Relaxed surfaces of PdAuRe2N4 (Pmma)

Miller indices refer to the conventional cell with roughly a = 12.9 Å, b = 2.9 Å, c = 4.9 Å. A slab's termination, or an adsorbate's site, needn't be the most stable one. Unless it was free, the lattice is the bulk crystal's, which may come from another functional.

A (101) slab with Au2N12Re8 beyond the crystal's formula (12 Au, 52 N, 10 Pd and 28 Re atoms), relaxed in r2SCAN:
102
Lattice="5.6872 0 0 0 13.9694 0 0 0 29.7345" pbc="T T F"
N 4.265 5.854 6.507
N 1.422 4.506 7.337
Re 2.859 5.733 7.733
Re 5.672 5.733 7.733
Au 1.422 2.583 8.011
Re 2.873 13.23 8.431
Re 5.658 13.23 8.431
N 0.024 7.472 8.612
N 2.82 7.472 8.612
N 4.265 0.631 8.699
N 1.422 0.657 8.69
N 1.422 12.318 9.508
N 4.265 12.309 9.545
N 2.86 5.253 9.645
N 5.67 5.253 9.645
Re 1.422 6.727 9.911
Re 4.265 6.739 9.875
Au 1.422 10.416 10.24
Pd 2.875 3.385 10.316
Pd 5.656 3.385 10.316
Au 4.265 10.41 10.255
Re 1.422 0.081 10.681
Re 4.265 0.094 10.68
N 1.422 8.498 10.948
N 4.265 8.491 10.943
N 0.001 1.51 11.016
N 2.843 1.51 11.016
N 1.422 6.221 11.879
N 4.265 6.226 11.857
N 2.846 13.191 11.874
N 5.685 13.191 11.874
Re 0.001 7.656 12.175
Re 2.842 7.656 12.175
Au 1.422 4.297 12.589
Au 4.265 4.301 12.583
Pd 0 11.291 12.582
Pd 2.843 11.291 12.582
Re 0 0.945 12.966
Re 2.844 0.945 12.966
N 1.422 2.376 13.302
N 4.265 2.377 13.303
N 0 9.38 13.272
N 2.844 9.38 13.272
N 2.844 7.078 14.14
N 5.687 7.078 14.14
N 1.422 0.099 14.16
N 4.265 0.099 14.161
Re 1.422 8.514 14.466
Re 4.265 8.515 14.465
Pd 0 5.166 14.867
Pd 2.844 5.166 14.867
Au 1.422 12.151 14.867
Au 4.265 12.151 14.868
Re 1.422 1.818 15.269
Re 4.265 1.819 15.268
N 0.001 3.255 15.594
N 2.843 3.255 15.594
N 1.422 10.234 15.574
N 4.265 10.234 15.575
N 1.422 7.956 16.431
N 4.265 7.957 16.432
N 0 0.952 16.463
N 2.843 0.952 16.463
Re 0 9.388 16.768
Re 2.843 9.388 16.768
Au 4.265 6.035 17.146
Au 1.422 6.032 17.152
Pd 0 13.011 17.152
Pd 2.844 13.011 17.152
Re 2.845 2.677 17.56
Re 5.686 2.677 17.56
N 1.422 4.107 17.878
N 4.265 4.112 17.855
N 0.002 11.111 17.861
N 2.841 11.111 17.861
N 2.844 8.823 18.718
N 5.687 8.823 18.718
N 1.422 1.842 18.791
N 4.265 1.835 18.787
Re 1.422 10.239 19.055
Re 4.265 10.251 19.053
Pd 0.031 6.948 19.419
Pd 2.812 6.948 19.419
Au 1.422 13.892 19.479
Au 4.265 13.886 19.494
Re 4.265 3.605 19.823
Re 1.422 3.594 19.859
N 0.017 5.08 20.089
N 2.827 5.08 20.089
N 1.422 11.993 20.19
N 4.265 11.984 20.226
N 1.422 9.702 21.035
N 4.265 9.675 21.044
N 2.867 2.861 21.123
N 5.663 2.861 21.123
Re 0.029 11.072 21.304
Re 2.815 11.072 21.304
Au 4.265 7.749 21.724
Re 0.015 4.6 22.001
Re 2.828 4.6 22.001
N 4.265 5.827 22.398
N 1.422 4.479 23.228

A (101) slab with N12Pd2Re8 beyond the crystal's formula (8 Au, 44 N, 10 Pd and 24 Re atoms), relaxed in r2SCAN:
86
Lattice="5.6872 0 0 0 13.9694 0 0 0 27.5201" pbc="T T F"
Re 1.422 12.172 7.387
Re 4.265 12.175 7.386
N 0 13.534 7.547
N 2.843 13.534 7.547
N 4.265 5.945 7.722
N 1.422 4.528 8.496
N 0.002 11.348 8.541
N 2.842 11.348 8.541
Re 2.849 5.744 8.925
Re 5.682 5.744 8.925
Au 1.422 2.602 9.178
Pd 0.014 9.465 9.174
Pd 2.83 9.465 9.174
Re 2.853 13.178 9.545
Re 5.677 13.178 9.545
N 1.422 0.654 9.847
N 0.016 7.54 9.837
N 2.828 7.54 9.837
N 4.265 0.602 9.871
N 1.422 12.346 10.745
N 2.852 5.303 10.848
N 5.679 5.303 10.848
N 4.265 12.314 10.754
Re 1.422 6.758 11.132
Re 4.265 6.766 11.106
Pd 2.861 3.417 11.492
Pd 5.67 3.417 11.492
Au 1.422 10.418 11.463
Au 4.265 10.403 11.46
Re 1.422 0.082 11.832
Re 4.265 0.07 11.823
N 2.846 1.509 12.156
N 5.684 1.509 12.156
N 1.422 8.51 12.19
N 4.265 8.503 12.187
N 0 13.186 13.031
N 2.843 13.186 13.031
N 1.422 6.235 13.097
N 4.265 6.238 13.078
Re 0.002 7.669 13.401
Re 2.842 7.669 13.401
Au 4.265 4.304 13.745
Au 1.422 4.307 13.775
Pd 0 11.29 13.76
Pd 2.844 11.29 13.76
Re 2.846 0.941 14.119
Re 5.685 0.941 14.119
N 1.422 2.373 14.442
N 4.265 2.376 14.423
N 0 9.394 14.489
N 2.844 9.394 14.489
N 1.422 0.108 15.333
N 4.265 0.101 15.33
N 0.003 7.102 15.364
N 2.841 7.102 15.364
Re 1.422 8.54 15.697
Re 4.265 8.528 15.688
Pd 0.017 5.194 16.028
Pd 2.826 5.194 16.028
Au 1.422 12.177 16.06
Au 4.265 12.162 16.058
Re 1.422 1.845 16.414
Re 4.265 1.852 16.388
N 0.008 3.308 16.672
N 2.835 3.308 16.672
N 4.265 10.234 16.775
N 1.422 10.267 16.766
N 1.422 8.009 17.649
N 2.86 1.071 17.683
N 5.671 1.071 17.683
N 4.265 7.956 17.673
Re 0.01 9.402 17.975
Re 2.834 9.402 17.975
Au 4.265 6.008 18.342
Pd 2.858 13.115 18.346
Pd 5.673 13.115 18.346
Re 0.005 2.866 18.595
Re 2.838 2.866 18.595
N 4.265 4.082 19.024
N 2.845 11.232 18.979
N 5.686 11.232 18.979
N 1.422 2.666 19.798
N 0 9.046 19.973
N 2.844 9.046 19.973
Re 1.422 10.405 20.134
Re 4.265 10.408 20.133

A (101) slab with N20Pd4Re12 beyond the crystal's formula (6 Au, 44 N, 10 Pd and 24 Re atoms), relaxed in r2SCAN:
84
Lattice="5.6872 0 0 0 13.9694 0 0 0 27.5201" pbc="T T F"
Re 1.422 12.184 7.396
Re 4.265 12.185 7.397
N 0 13.548 7.558
N 2.843 13.548 7.558
N 1.422 6.159 7.687
N 4.265 4.843 8.21
N 0 11.364 8.552
N 2.844 11.364 8.552
Re 0 5.854 8.842
Re 2.844 5.854 8.842
Pd 2.853 9.49 9.197
Pd 5.677 9.49 9.197
Re 0 13.18 9.563
Re 2.843 13.18 9.563
N 1.422 0.592 9.878
N 4.265 0.59 9.878
N 2.848 7.587 9.879
N 5.683 7.587 9.879
N 0.005 5.316 10.779
N 2.838 5.316 10.779
N 1.422 12.319 10.77
N 4.265 12.318 10.771
Re 1.422 6.771 11.111
Re 4.265 6.758 11.114
Pd 0.016 3.438 11.476
Pd 2.828 3.438 11.476
Au 1.422 10.408 11.477
Au 4.265 10.407 11.478
Re 1.422 0.082 11.831
Re 4.265 0.083 11.83
N 0.001 1.526 12.154
N 2.843 1.526 12.154
N 1.422 8.499 12.199
N 4.265 8.496 12.197
N 0 13.195 13.038
N 2.844 13.195 13.038
N 1.422 6.226 13.079
N 4.265 6.226 13.081
Re 0 7.658 13.403
Re 2.844 7.658 13.403
Au 1.422 4.305 13.76
Au 4.265 4.305 13.76
Pd -0.001 11.29 13.76
Pd 2.844 11.29 13.76
Re 0 0.953 14.117
Re 2.844 0.953 14.117
N 1.422 2.384 14.441
N 4.265 2.385 14.439
N 0 9.385 14.483
N 2.844 9.385 14.483
N 1.422 0.111 15.321
N 4.265 0.114 15.323
N 0.001 7.085 15.366
N 2.843 7.085 15.366
Re 1.422 8.529 15.689
Re 4.265 8.528 15.69
Pd 0.016 5.173 16.044
Pd 2.828 5.173 16.044
Au 1.422 12.172 16.043
Au 4.265 12.173 16.042
Re 1.422 1.839 16.409
Re 4.265 1.852 16.406
N 0.005 3.294 16.741
N 2.838 3.294 16.741
N 4.265 10.262 16.749
N 1.422 10.261 16.75
N 2.848 1.023 17.641
N 5.683 1.023 17.641
N 1.422 8.019 17.642
N 4.265 8.021 17.642
Re 0 9.4 17.958
Re 2.843 9.4 17.958
Pd 2.853 13.09 18.323
Pd 5.677 13.09 18.323
Re 0 2.757 18.679
Re 2.844 2.757 18.679
N 0 11.216 18.968
N 2.844 11.216 18.968
N 4.265 3.768 19.311
N 1.422 2.452 19.833
N 0 9.032 19.963
N 2.843 9.032 19.963
Re 1.422 10.396 20.124
Re 4.265 10.395 20.123

A (101) slab with AuPdRe2 beyond the crystal's formula (10 Au, 36 N, 10 Pd and 20 Re atoms), relaxed in r2SCAN:
76
Lattice="5.6872 0 0 0 13.9694 0 0 0 26.87" pbc="T T F"
N 0 4.896 7.291
N 2.844 3.495 8.118
Re 1.399 4.697 8.517
Re 4.288 4.697 8.517
Au 1.421 9.628 8.678
Au 4.266 9.628 8.678
Pd 2.844 1.614 8.836
Pd 0 1.771 8.983
N 1.429 6.522 9.36
N 4.258 6.522 9.36
Re 1.415 12.217 9.437
Re 4.272 12.217 9.437
N 0 13.676 9.583
N 2.844 13.659 9.585
N 1.421 4.374 10.471
N 4.267 4.374 10.471
N 0 11.458 10.645
N 2.844 11.456 10.638
Re 0 5.84 10.661
Re 2.844 5.835 10.669
Pd 0 9.546 11.14
Pd 2.844 9.547 11.14
Au 1.432 2.522 11.214
Au 4.256 2.522 11.214
Re 0 13.21 11.63
Re 2.844 13.2 11.634
N 0 7.597 11.697
N 2.844 7.602 11.698
N 1.425 0.65 11.95
N 4.262 0.65 11.95
N 0 5.328 12.649
N 2.844 5.328 12.65
N 1.42 12.373 12.831
N 4.268 12.373 12.831
Re 1.422 6.765 12.934
Re 4.265 6.765 12.934
Pd 0 3.444 13.435
Pd 2.844 3.444 13.435
Au 1.421 10.429 13.435
Au 4.266 10.429 13.435
Re 1.422 0.123 13.936
Re 4.265 0.123 13.936
N 1.42 8.485 14.039
N 4.268 8.485 14.039
N 0 1.561 14.221
N 2.844 1.561 14.22
N 1.425 6.239 14.92
N 4.262 6.239 14.92
Re 0 7.648 15.24
Re 2.844 7.658 15.236
N 0 13.261 15.173
N 2.844 13.256 15.172
Au 1.432 4.367 15.656
Au 4.256 4.367 15.656
Pd 0 11.312 15.73
Pd 2.844 11.311 15.73
Re 0 1.048 16.209
Re 2.844 1.054 16.201
N 0 9.4 16.225
N 2.844 9.402 16.232
N 1.421 2.514 16.399
N 4.267 2.514 16.399
N 0 7.182 17.287
N 2.844 7.199 17.285
Re 1.415 8.64 17.433
Re 4.272 8.64 17.433
N 1.429 0.366 17.51
N 4.258 0.366 17.51
Pd 0 5.118 17.887
Pd 2.844 5.274 18.034
Au 1.421 11.23 18.192
Au 4.266 11.23 18.192
Re 1.399 2.191 18.353
Re 4.288 2.191 18.353
N 2.844 3.394 18.752
N 0 1.992 19.579

A (101) slab (5 Au, 20 N, 5 Pd and 10 Re atoms), relaxed in r2SCAN:
40
Lattice="2.8436 0 0 0 13.9694 0 0 0 25.1505" pbc="T T F"
N 0 3.544 7.325
N 1.422 10.697 7.371
Re 1.422 4.79 7.752
Pd 0 1.584 7.919
Au 1.422 8.707 7.916
Re 1.422 12.055 8.466
N 1.422 6.699 8.584
N 0 13.585 8.585
N 1.422 4.456 9.643
N 0 11.388 9.715
Re 0 5.925 9.884
Au 1.422 2.538 10.29
Pd 0 9.517 10.357
Re 0 13.191 10.671
N 1.422 0.643 10.975
N 0 7.627 10.976
N 0 5.347 11.861
N 1.422 12.355 11.882
Re 1.422 6.777 12.182
Pd 0 3.444 12.575
Au 1.422 10.429 12.575
Re 1.422 0.112 12.968
N 0 1.541 13.289
N 1.422 8.503 13.268
N 1.422 6.245 14.176
N 0 13.231 14.175
Re 0 7.667 14.48
Pd 0 11.341 14.793
Au 1.422 4.351 14.86
Re 0 0.964 15.267
N 0 9.47 15.436
N 1.422 2.432 15.508
N 1.422 0.189 16.566
N 0 7.273 16.566
Re 1.422 8.803 16.685
Pd 0 5.305 17.232
Au 1.422 12.151 17.234
Re 1.422 2.098 17.399
N 0 3.344 17.826
N 1.422 10.161 17.78

A (101) slab with Au4N8Re4 beyond the crystal's formula (14 Au, 48 N, 10 Pd and 24 Re atoms), relaxed in r2SCAN:
96
Lattice="5.6872 0 0 2.8436 13.9694 0 0 0 29.7431" pbc="T T F"
N 4.265 3.406 7.264
Au 4.265 5.354 8.041
Re 4.265 2.089 8.43
Re 1.422 1.754 8.534
Au 1.422 6.237 8.493
N 2.879 0.55 8.562
N 5.652 0.55 8.562
N 4.265 7.266 8.763
N 7.109 9.36 9.514
N 4.265 9.479 9.643
N 2.84 2.648 9.704
N 5.691 2.648 9.704
Re 2.87 8.085 9.932
Re 5.661 8.085 9.932
Au 7.109 11.318 10.189
Au 4.265 11.367 10.281
Pd 2.824 4.498 10.374
Pd 5.707 4.498 10.374
Re 2.874 0.802 10.619
Re 5.657 0.802 10.619
N 4.265 13.335 10.895
N 7.109 13.306 10.909
N 2.847 6.369 11.065
N 5.684 6.369 11.065
N 1.422 1.624 11.834
N 4.265 1.624 11.852
N 2.843 8.631 11.901
N 5.688 8.631 11.901
Re 7.109 7.205 12.24
Re 4.265 7.199 12.253
Au 1.422 3.547 12.597
Au 4.265 3.55 12.597
Pd 2.846 10.526 12.578
Pd 5.685 10.526 12.578
Re 4.265 13.874 12.907
Re 7.109 13.867 12.911
N 2.846 12.439 13.244
N 5.685 12.439 13.244
N 1.422 5.464 13.339
N 4.265 5.462 13.342
N 2.841 0.773 14.111
N 5.69 0.773 14.111
N 4.265 7.739 14.215
N 7.109 7.737 14.207
Re 2.842 6.307 14.542
Re 5.688 6.307 14.542
Pd 2.842 2.679 14.872
Pd 5.689 2.679 14.872
Au 4.265 9.664 14.88
Au 7.109 9.665 14.863
Re 2.845 13.021 15.201
Re 5.686 13.021 15.201
N 4.265 11.591 15.536
N 7.109 11.589 15.528
N 2.841 4.586 15.632
N 5.69 4.586 15.632
N 4.265 13.865 16.404
N 7.109 13.866 16.401
N 2.841 6.889 16.499
N 5.69 6.889 16.499
Re 1.422 5.454 16.836
Re 4.265 5.461 16.832
Au 1.422 1.812 17.146
Au 4.265 1.809 17.146
Pd 2.842 8.802 17.166
Pd 5.689 8.802 17.166
Re 4.265 12.124 17.503
Re 7.109 12.129 17.491
N 2.844 10.697 17.842
N 5.687 10.697 17.842
N 1.422 3.735 17.909
N 4.265 3.735 17.891
N 2.84 12.959 18.678
N 5.69 12.959 18.678
N 1.422 5.993 18.848
N 4.265 6.023 18.834
Re 2.874 4.557 19.124
Re 5.657 4.557 19.124
Pd 2.824 0.861 19.369
Pd 5.707 0.861 19.369
Au 7.109 7.961 19.462
Au 4.265 8.011 19.554
Re 2.817 11.243 19.811
Re 5.713 11.243 19.811
N 2.84 2.711 20.039
N 5.691 2.711 20.039
N 7.109 9.849 20.1
N 4.265 9.968 20.229
N 7.109 12.062 20.98
Re 1.422 3.604 21.21
N 2.879 4.809 21.181
N 5.652 4.809 21.181
Re 4.265 3.27 21.313
Au 4.265 13.092 21.25
Au 4.265 0.005 21.702
N 4.265 1.953 22.479

A (101) slab with Au4N10Re8 beyond the crystal's formula (14 Au, 50 N, 10 Pd and 28 Re atoms), relaxed in r2SCAN:
102
Lattice="5.6872 0 0 0 13.9694 0 0 0 29.7345" pbc="T T F"
N 1.407 5.718 6.584
N 4.28 5.718 6.584
Re 0 5.323 7.691
Re 2.844 5.536 7.74
Au 1.407 2.916 8.11
Au 4.28 2.916 8.11
Re 0 13.304 8.429
Re 2.844 13.299 8.428
N 2.844 7.333 8.6
N 1.429 0.736 8.704
N 4.258 0.736 8.704
N 1.423 12.366 9.513
N 4.265 12.366 9.513
N 2.844 5.238 9.725
N 0 5.253 9.705
Re 1.404 6.699 9.885
Re 4.283 6.699 9.885
Au 1.418 10.435 10.214
Au 4.269 10.435 10.214
Pd 0 3.429 10.445
Pd 2.844 3.411 10.423
Re 1.422 0.108 10.698
Re 4.265 0.108 10.698
N 1.404 8.487 10.883
N 4.283 8.487 10.883
N 0 1.523 11.057
N 2.844 1.52 11.056
N 1.419 6.216 11.847
N 4.268 6.216 11.847
N 0 13.203 11.883
N 2.844 13.202 11.883
Re 0 7.656 12.136
Re 2.844 7.659 12.125
Au 1.425 4.307 12.626
Au 4.263 4.307 12.626
Pd 0 11.298 12.564
Pd 2.844 11.297 12.562
Re 0 0.949 12.997
Re 2.844 0.948 12.996
N 0 9.382 13.234
N 2.844 9.379 13.23
N 1.422 2.381 13.343
N 4.265 2.381 13.343
N 0 7.078 14.107
N 2.844 7.076 14.099
N 1.422 0.103 14.188
N 4.265 0.103 14.188
Re 1.422 8.514 14.427
Re 4.265 8.514 14.427
Pd 0 5.166 14.867
Pd 2.844 5.166 14.867
Au 1.422 12.151 14.867
Au 4.265 12.151 14.867
Re 1.422 1.819 15.308
Re 4.265 1.819 15.308
N 1.422 10.229 15.546
N 4.265 10.229 15.546
N 0 3.255 15.628
N 2.844 3.257 15.636
N 1.422 7.951 16.392
N 4.265 7.951 16.392
N 0 0.951 16.501
N 2.844 0.954 16.505
Re 0 9.384 16.737
Re 2.844 9.385 16.738
Au 1.425 6.026 17.109
Au 4.263 6.026 17.109
Pd 0 13.005 17.171
Pd 2.844 13.005 17.172
Re 0 2.677 17.598
Re 2.844 2.674 17.609
N 1.419 4.116 17.887
N 4.268 4.116 17.887
N 0 11.099 17.852
N 2.844 11.1 17.852
N 0 8.81 18.677
N 2.844 8.813 18.678
N 1.404 1.846 18.852
N 4.283 1.846 18.852
Re 1.422 10.225 19.036
Re 4.265 10.225 19.036
Pd 0 6.904 19.29
Pd 2.844 6.921 19.311
Au 1.418 13.867 19.52
Au 4.269 13.867 19.52
Re 1.404 3.634 19.849
Re 4.283 3.634 19.849
N 0 5.08 20.03
N 2.844 5.095 20.01
N 1.423 11.937 20.221
N 4.265 11.937 20.221
N 1.429 9.597 21.03
N 4.258 9.597 21.03
N 2.844 2.999 21.134
Re 0 10.998 21.306
Re 2.844 11.003 21.307
Au 1.407 7.417 21.624
Au 4.28 7.417 21.624
Re 2.844 4.796 21.994
Re 0 5.01 22.043
N 1.407 4.615 23.15
N 4.28 4.615 23.15

A (101) slab with Au2N8Re4 beyond the crystal's formula (12 Au, 48 N, 10 Pd and 24 Re atoms), relaxed in r2SCAN:
94
Lattice="5.6872 0 0 0 13.9694 0 0 0 29.7431" pbc="T T F"
N 1.422 10.544 7.281
Au 1.422 8.619 8.147
Re 1.422 11.857 8.449
Re 4.265 12.169 8.55
N 0.027 13.396 8.574
N 2.817 13.396 8.574
N 1.422 6.709 8.827
N 4.265 4.597 9.492
N 1.422 4.458 9.636
N 2.85 11.308 9.731
N 5.681 11.308 9.731
Re 0.024 5.823 9.971
Re 2.82 5.823 9.971
Au 4.265 2.615 10.152
Au 1.422 2.58 10.277
Pd 2.891 9.451 10.37
Pd 5.64 9.451 10.37
Re 0.023 13.155 10.631
Re 2.821 13.155 10.631
N 1.422 0.627 10.927
N 4.265 0.644 10.89
N 2.868 7.574 11.02
N 5.663 7.574 11.02
N 4.265 12.341 11.847
N 0.007 5.326 11.918
N 2.836 5.326 11.918
N 1.422 12.338 11.865
Re 1.422 6.778 12.239
Re 4.265 6.758 12.233
Pd 0.006 3.434 12.584
Pd 2.838 3.434 12.584
Au 1.422 10.415 12.595
Au 4.265 10.415 12.598
Re 1.422 0.091 12.927
Re 4.265 0.097 12.91
N 2.847 1.524 13.249
N 5.684 1.524 13.249
N 1.422 8.511 13.329
N 4.265 8.501 13.331
N 2.848 13.195 14.121
N 5.683 13.195 14.121
N 1.422 6.231 14.206
N 4.265 6.234 14.205
Re 0.004 7.663 14.533
Re 2.84 7.663 14.533
Au 1.422 4.307 14.878
Au 4.265 4.304 14.865
Pd 0 11.29 14.872
Pd 2.844 11.29 14.872
Re 2.847 0.948 15.21
Re 5.684 0.948 15.21
N 1.422 2.376 15.538
N 4.265 2.38 15.537
N 0.004 9.385 15.622
N 2.84 9.385 15.622
N 1.422 0.11 16.412
N 4.265 0.1 16.414
N 0.003 7.086 16.494
N 2.841 7.086 16.494
Re 1.422 8.514 16.833
Re 4.265 8.519 16.816
Au 1.422 12.165 17.145
Au 4.265 12.165 17.148
Pd 2.849 5.176 17.159
Pd 5.682 5.176 17.159
Re 4.265 1.832 17.504
Re 1.422 1.853 17.511
N 2.851 3.285 17.825
N 5.68 3.285 17.825
N 1.422 10.24 17.896
N 4.265 10.242 17.878
N 0.025 1.036 18.723
N 2.819 1.036 18.723
N 4.265 7.983 18.816
N 1.422 7.966 18.853
Re 2.866 9.425 19.112
Re 5.664 9.425 19.112
Pd 0.047 13.129 19.373
Pd 2.797 13.129 19.373
Au 4.265 6.031 19.466
Au 1.422 5.995 19.591
Re 2.868 2.788 19.772
Re 5.663 2.788 19.772
N 0.006 11.272 20.012
N 2.838 11.272 20.012
N 4.265 4.152 20.108
N 1.422 4.014 20.251
N 4.265 1.902 20.916
N 2.871 9.184 21.17
N 5.66 9.184 21.17
Re 1.422 10.411 21.193
Re 4.265 10.723 21.294
Au 4.265 13.961 21.596
N 4.265 12.037 22.462

A (101) slab with AuN2PdRe2 beyond the crystal's formula (10 Au, 38 N, 10 Pd and 20 Re atoms), relaxed in r2SCAN:
78
Lattice="5.6872 0 0 0 13.9694 0 0 0 25.1505" pbc="T T F"
N 0.01 3.555 7.314
N 2.834 3.555 7.314
N 1.422 10.722 7.266
Re 1.422 4.798 7.755
Re 4.265 4.772 7.776
Pd 2.856 1.591 7.912
Pd 5.675 1.591 7.912
Au 1.422 8.72 7.872
Au 4.265 9.195 8.087
Re 1.422 12.069 8.419
Re 4.265 12.085 8.53
N 1.422 6.707 8.575
N 4.265 6.667 8.593
N 2.868 13.574 8.582
N 5.663 13.574 8.582
N 4.265 4.443 9.661
N 1.422 4.465 9.65
N 0.031 11.393 9.706
N 2.813 11.393 9.706
Re 2.849 5.928 9.883
Re 5.682 5.928 9.883
Au 1.422 2.542 10.29
Au 4.265 2.528 10.299
Pd 0.028 9.531 10.357
Pd 2.816 9.531 10.357
Re 0.014 13.181 10.66
Re 2.829 13.181 10.66
N 1.422 0.638 10.971
N 4.265 0.627 10.968
N 0.003 7.635 10.975
N 2.841 7.635 10.975
N 2.844 5.354 11.865
N 5.686 5.354 11.865
N 1.422 12.349 11.875
N 4.265 12.355 11.87
Re 1.422 6.779 12.185
Re 4.265 6.786 12.186
Pd 0 3.444 12.575
Pd 2.844 3.444 12.575
Au 1.422 10.422 12.576
Au 4.265 10.436 12.574
Re 1.422 0.103 12.965
Re 4.265 0.109 12.966
N 0.001 1.535 13.285
N 2.843 1.535 13.285
N 1.422 8.503 13.28
N 4.265 8.509 13.275
N 1.422 6.262 14.183
N 4.265 6.251 14.179
N 2.846 13.223 14.175
N 5.685 13.223 14.175
Re 2.858 7.677 14.491
Re 5.673 7.677 14.491
Pd 2.871 11.327 14.794
Pd 5.66 11.327 14.794
Au 4.265 4.347 14.861
Au 1.422 4.36 14.852
Re 0.005 0.961 15.267
Re 2.838 0.961 15.267
N 2.875 9.465 15.445
N 5.656 9.465 15.445
N 1.422 2.446 15.49
N 4.265 2.424 15.501
N 1.422 0.222 16.558
N 4.265 0.182 16.575
N 0.024 7.284 16.569
N 2.819 7.284 16.569
Re 1.422 8.773 16.62
Re 4.265 8.789 16.731
Au 1.422 11.663 17.063
Pd 0.012 5.297 17.239
Pd 2.831 5.297 17.239
Au 4.265 12.138 17.278
Re 1.422 2.116 17.375
Re 4.265 2.091 17.396
N 2.854 3.334 17.836
N 5.677 3.334 17.836
N 4.265 10.136 17.884

A (101) slab with Au2Re2 beyond the crystal's formula (14 Au, 48 N, 12 Pd and 26 Re atoms), relaxed in r2SCAN:
100
Lattice="2.8436 0 0 0 27.9389 0 0 0 29.7331" pbc="T T F"
N 0 17.647 7.259
Re 1.422 18.814 7.804
Pd 0 15.698 7.914
Au 1.422 23.119 8.086
Au 1.422 7.71 8.449
Re 1.422 12.382 8.377
Re 1.422 25.864 8.517
N 0 27.238 8.531
N 0 13.795 8.649
N 1.422 20.671 8.664
N 0 11.447 9.471
N 1.422 4.582 9.553
N 1.422 18.419 9.685
N 0 25.26 9.786
Re 0 19.89 9.944
Re 0 5.857 9.966
Au 1.422 2.619 10.164
Pd 0 9.547 10.185
Au 1.422 16.505 10.311
Pd 0 23.449 10.445
Re 0 13.177 10.629
Re 0 27.125 10.585
N 1.422 0.636 10.856
N 0 7.664 11.029
N 1.422 14.593 10.973
N 0 21.574 11.053
N 1.422 12.323 11.813
N 1.422 26.325 11.828
N 0 5.37 11.884
N 0 19.301 11.922
Re 1.422 6.825 12.21
Re 1.422 20.728 12.256
Pd 0 3.461 12.544
Au 1.422 10.425 12.547
Pd 0 17.387 12.597
Au 1.422 24.395 12.619
Re 1.422 0.108 12.88
Re 1.422 14.035 12.933
N 0 1.541 13.212
N 1.422 8.534 13.311
N 0 15.472 13.268
N 1.422 22.469 13.361
N 0 13.175 14.128
N 0 27.174 14.086
N 1.422 6.257 14.174
N 1.422 20.19 14.223
Re 0 7.683 14.512
Re 0 21.622 14.559
Au 1.422 4.322 14.84
Pd 0 11.29 14.867
Au 1.422 18.258 14.893
Pd 0 25.259 14.867
Re 0 0.958 15.174
Re 0 14.897 15.221
N 1.422 2.39 15.51
N 0 9.405 15.605
N 1.422 16.323 15.559
N 0 23.345 15.647
N 1.422 0.111 16.372
N 1.422 14.046 16.422
N 0 7.108 16.465
N 0 21.039 16.521
Re 1.422 8.545 16.8
Re 1.422 22.473 16.853
Pd 0 5.193 17.136
Au 1.422 26.124 17.114
Au 1.422 12.155 17.186
Pd 0 19.119 17.189
Re 1.422 1.852 17.477
Re 1.422 15.756 17.523
N 0 3.279 17.811
N 0 17.21 17.849
N 1.422 10.257 17.92
N 1.422 24.194 17.905
N 0 1.006 18.68
N 0 14.916 18.704
N 1.422 7.987 18.76
N 1.422 21.944 18.877
Re 0 9.403 19.104
Re 0 23.394 19.148
Pd 0 27.07 19.288
Au 1.422 6.075 19.422
Pd 0 13.033 19.548
Au 1.422 19.961 19.569
Re 0 2.69 19.789
Re 0 16.724 19.767
N 0 25.259 19.947
N 1.422 4.161 20.048
N 1.422 17.998 20.18
N 0 11.133 20.262
N 1.422 1.909 21.069
N 0 8.785 21.084
N 0 23.281 21.202
Re 1.422 24.655 21.217
Au 1.422 14.87 21.284
Re 1.422 10.198 21.356
Au 1.422 27.4 21.647
Pd 0 6.882 21.819
Re 1.422 3.766 21.929
N 0 4.933 22.474
